Relaxed structures from a DFT study of an adlayer of atomic Al on Al-terminated γ-TiAl(110)

They can include metastable forms and reference structures, such as a clean host or a free molecule. Learned potentials proposed many of the starting structures, and made any amorphous part.

A slab (Al74Ti36), relaxed in rev-vdW-DF2 with the first 48 atoms held:
110
Lattice="12.1905 0 0 -4.0635 11.2331 0 0 0 25" pbc="T T F"
Al 0 1.404 6
Al 4.064 1.404 6
Al 8.127 1.404 6
Al 0 4.212 6
Al 4.064 4.212 6
Al 8.127 4.212 6
Al 0 7.021 6
Al 4.064 7.021 6
Al 8.127 7.021 6
Al 0 9.829 6
Al 4.064 9.829 6
Al 8.127 9.829 6
Ti 2.032 0 7.404
Ti 6.095 0 7.404
Ti 10.159 0 7.404
Ti 2.032 2.808 7.404
Ti 6.095 2.808 7.404
Ti 10.159 2.808 7.404
Ti -2.032 5.617 7.404
Ti 2.032 5.617 7.404
Ti 6.095 5.617 7.404
Ti -2.032 8.425 7.404
Ti 2.032 8.425 7.404
Ti 6.095 8.425 7.404
Al 0 1.404 8.808
Al 4.064 1.404 8.808
Al 8.127 1.404 8.808
Al 0 4.212 8.808
Al 4.064 4.212 8.808
Al 8.127 4.212 8.808
Al 0 7.021 8.808
Al 4.064 7.021 8.808
Al 8.127 7.021 8.808
Al 0 9.829 8.808
Al 4.064 9.829 8.808
Al 8.127 9.829 8.808
Ti 2.032 0 10.212
Ti 6.095 0 10.212
Ti 10.159 0 10.212
Ti 2.032 2.808 10.212
Ti 6.095 2.808 10.212
Ti 10.159 2.808 10.212
Ti -2.032 5.617 10.212
Ti 2.032 5.617 10.212
Ti 6.095 5.617 10.212
Ti -2.032 8.425 10.212
Ti 2.032 8.425 10.212
Ti 6.095 8.425 10.212
Al -0.006 1.41 11.637
Al 4.058 1.379 11.611
Al 8.135 1.426 11.607
Al 0.009 4.213 11.634
Al 4.055 4.19 11.6
Al 8.124 4.228 11.615
Al 0.015 7.017 11.62
Al 4.069 7.016 11.598
Al 8.111 7.026 11.614
Al 0.008 9.814 11.613
Al 4.076 9.841 11.602
Al 8.109 9.836 11.621
Ti 6.138 0 12.98
Ti 6.075 2.801 12.985
Ti 2.102 5.589 13.025
Ti 6.04 5.61 12.992
Ti 2.113 8.414 13.016
Ti 6.045 8.442 13.034
Ti 10.119 0.052 13.056
Ti 2.064 2.754 13.084
Ti 10.139 2.87 13.103
Ti -2.033 5.641 13.096
Ti -2.05 8.412 13.068
Ti -2.034 11.194 13.096
Al 7.982 4.186 14.348
Al 0.196 7.035 14.319
Al 7.951 7.003 14.318
Al 0.194 9.83 14.312
Al 7.96 9.83 14.331
Al -0.045 1.423 14.382
Al 4.17 1.405 14.375
Al 8.05 1.382 14.388
Al 0.099 4.228 14.375
Al 4.1 4.213 14.415
Al 4.094 7.032 14.438
Al 4.036 9.813 14.418
Al -2.007 7.116 15.589
Al -2.007 9.575 15.562
Al 6.125 0.03 15.838
Al 6.085 2.771 15.832
Al 10.111 4.656 15.786
Al 2.072 0.788 15.856
Al 10.074 2.17 15.9
Al 2.089 3.275 15.941
Al 6.063 5.502 15.856
Al 2.116 5.841 15.886
Al 2.03 8.525 15.938
Al 6.022 10.855 15.924
Al 6.157 8.219 15.994
Al 8.162 6.595 17.326
Al 0.033 10.037 17.319
Al 8.008 1.235 17.402
Al 4.199 1.532 17.385
Al 0.051 1.647 17.424
Al 8.011 3.936 17.377
Al 0.074 4.339 17.392
Al 4.167 4.279 17.406
Al 0.102 7.028 17.357
Al 4.094 7.015 17.392
Al 4.017 9.743 17.397
Al 8.274 10.222 17.363
Al -2.124 8.377 18.062

A slab (Al74Ti36), relaxed in rev-vdW-DF2 with the first 48 atoms held:
110
Lattice="12.1905 0 0 -4.0635 11.2331 0 0 0 25" pbc="T T F"
Al 0 1.404 6
Al 4.064 1.404 6
Al 8.127 1.404 6
Al 0 4.212 6
Al 4.064 4.212 6
Al 8.127 4.212 6
Al 0 7.021 6
Al 4.064 7.021 6
Al 8.127 7.021 6
Al 0 9.829 6
Al 4.064 9.829 6
Al 8.127 9.829 6
Ti 2.032 0 7.404
Ti 6.095 0 7.404
Ti 10.159 0 7.404
Ti 2.032 2.808 7.404
Ti 6.095 2.808 7.404
Ti 10.159 2.808 7.404
Ti -2.032 5.617 7.404
Ti 2.032 5.617 7.404
Ti 6.095 5.617 7.404
Ti -2.032 8.425 7.404
Ti 2.032 8.425 7.404
Ti 6.095 8.425 7.404
Al 0 1.404 8.808
Al 4.064 1.404 8.808
Al 8.127 1.404 8.808
Al 0 4.212 8.808
Al 4.064 4.212 8.808
Al 8.127 4.212 8.808
Al 0 7.021 8.808
Al 4.064 7.021 8.808
Al 8.127 7.021 8.808
Al 0 9.829 8.808
Al 4.064 9.829 8.808
Al 8.127 9.829 8.808
Ti 2.032 0 10.212
Ti 6.095 0 10.212
Ti 10.159 0 10.212
Ti 2.032 2.808 10.212
Ti 6.095 2.808 10.212
Ti 10.159 2.808 10.212
Ti -2.032 5.617 10.212
Ti 2.032 5.617 10.212
Ti 6.095 5.617 10.212
Ti -2.032 8.425 10.212
Ti 2.032 8.425 10.212
Ti 6.095 8.425 10.212
Al -0.004 1.404 11.619
Al 4.067 1.399 11.615
Al 8.126 1.397 11.638
Al -0.004 4.21 11.607
Al 4.073 4.217 11.614
Al 8.121 4.208 11.621
Al 0.003 7.018 11.606
Al 4.074 7.03 11.626
Al 8.115 7.019 11.62
Al 0.004 9.833 11.614
Al 4.068 9.832 11.639
Al 8.12 9.826 11.623
Ti 2.036 2.817 12.973
Ti 6.081 2.794 13.011
Ti 10.167 2.809 13.027
Ti -2.031 5.623 13
Ti 2.032 5.626 12.994
Ti 6.09 5.617 13.037
Ti -2.023 8.405 12.977
Ti 2.016 8.421 13.006
Ti 6.106 8.428 13.049
Ti -2.03 11.226 12.996
Ti 10.188 0.009 13.056
Ti 2.002 11.226 13.06
Al 0.019 1.407 14.416
Al 4.048 1.413 14.407
Al 8.118 1.386 14.424
Al 0.001 4.223 14.373
Al 4.089 4.239 14.389
Al 8.093 4.193 14.397
Al 0.012 7.01 14.373
Al 4.074 7.039 14.387
Al 8.098 6.989 14.375
Al -0.015 9.813 14.4
Al 4.089 9.84 14.409
Al 8.129 9.808 14.403
Al 2.039 2.951 15.748
Al 10.115 5.421 15.742
Al 2.068 5.711 15.744
Al -2.075 8.264 15.697
Al -2.025 11.227 15.715
Al 2.074 8.54 15.764
Al 10.16 2.671 15.876
Al 6.089 2.866 15.85
Al 6.095 5.617 15.905
Al 6.08 8.375 15.917
Al 6.174 11.148 15.945
Al 6 0.081 15.951
Al 8.12 1.384 17.328
Al 0.18 1.584 17.34
Al 3.914 1.564 17.326
Al 8.126 4.14 17.305
Al 4.043 4.278 17.288
Al 0.043 4.396 17.26
Al -0.137 9.427 17.282
Al 8.241 9.688 17.291
Al 4.044 9.853 17.299
Al 8.213 6.919 17.365
Al 3.968 7.056 17.39
Al -1.344 6.856 17.988
Al 1.327 7.047 18.018
Al -1.964 11.125 18.425

A slab (Al48Ti36), relaxed in rev-vdW-DF2 with the first 48 atoms held:
84
Lattice="12.1905 0 0 -4.0635 11.2331 0 0 0 25" pbc="T T F"
Al 0 1.404 6
Al 4.064 1.404 6
Al 8.127 1.404 6
Al 0 4.212 6
Al 4.064 4.212 6
Al 8.127 4.212 6
Al 0 7.021 6
Al 4.064 7.021 6
Al 8.127 7.021 6
Al 0 9.829 6
Al 4.064 9.829 6
Al 8.127 9.829 6
Ti 2.032 0 7.404
Ti 6.095 0 7.404
Ti 10.159 0 7.404
Ti 2.032 2.808 7.404
Ti 6.095 2.808 7.404
Ti 10.159 2.808 7.404
Ti -2.032 5.617 7.404
Ti 2.032 5.617 7.404
Ti 6.095 5.617 7.404
Ti -2.032 8.425 7.404
Ti 2.032 8.425 7.404
Ti 6.095 8.425 7.404
Al 0 1.404 8.808
Al 4.064 1.404 8.808
Al 8.127 1.404 8.808
Al 0 4.212 8.808
Al 4.064 4.212 8.808
Al 8.127 4.212 8.808
Al 0 7.021 8.808
Al 4.064 7.021 8.808
Al 8.127 7.021 8.808
Al 0 9.829 8.808
Al 4.064 9.829 8.808
Al 8.127 9.829 8.808
Ti 2.032 0 10.212
Ti 6.095 0 10.212
Ti 10.159 0 10.212
Ti 2.032 2.808 10.212
Ti 6.095 2.808 10.212
Ti 10.159 2.808 10.212
Ti -2.032 5.617 10.212
Ti 2.032 5.617 10.212
Ti 6.095 5.617 10.212
Ti -2.032 8.425 10.212
Ti 2.032 8.425 10.212
Ti 6.095 8.425 10.212
Al 0 1.405 11.636
Al 4.064 1.404 11.636
Al 8.127 1.404 11.636
Al 0 4.213 11.636
Al 4.064 4.212 11.636
Al 8.127 4.212 11.636
Al 0 7.02 11.636
Al 4.064 7.021 11.636
Al 8.127 7.02 11.636
Al 0 9.829 11.636
Al 4.064 9.829 11.636
Al 8.127 9.829 11.636
Ti 2.032 0 13.048
Ti 6.094 0 13.049
Ti 10.16 0 13.049
Ti 2.032 2.809 13.049
Ti 6.095 2.808 13.049
Ti 10.159 2.808 13.049
Ti 2.033 5.617 13.049
Ti 6.095 5.617 13.048
Ti 10.158 5.616 13.049
Ti -2.032 8.424 13.048
Ti 2.031 8.425 13.049
Ti 6.096 8.425 13.049
Al 0.001 1.404 14.369
Al 4.063 1.404 14.369
Al 8.127 1.403 14.369
Al 0 4.212 14.369
Al 4.064 4.212 14.369
Al 8.127 4.212 14.369
Al 0 7.02 14.369
Al 4.064 7.021 14.369
Al 8.127 7.02 14.369
Al -0.001 9.828 14.369
Al 4.064 9.829 14.368
Al 8.128 9.829 14.369
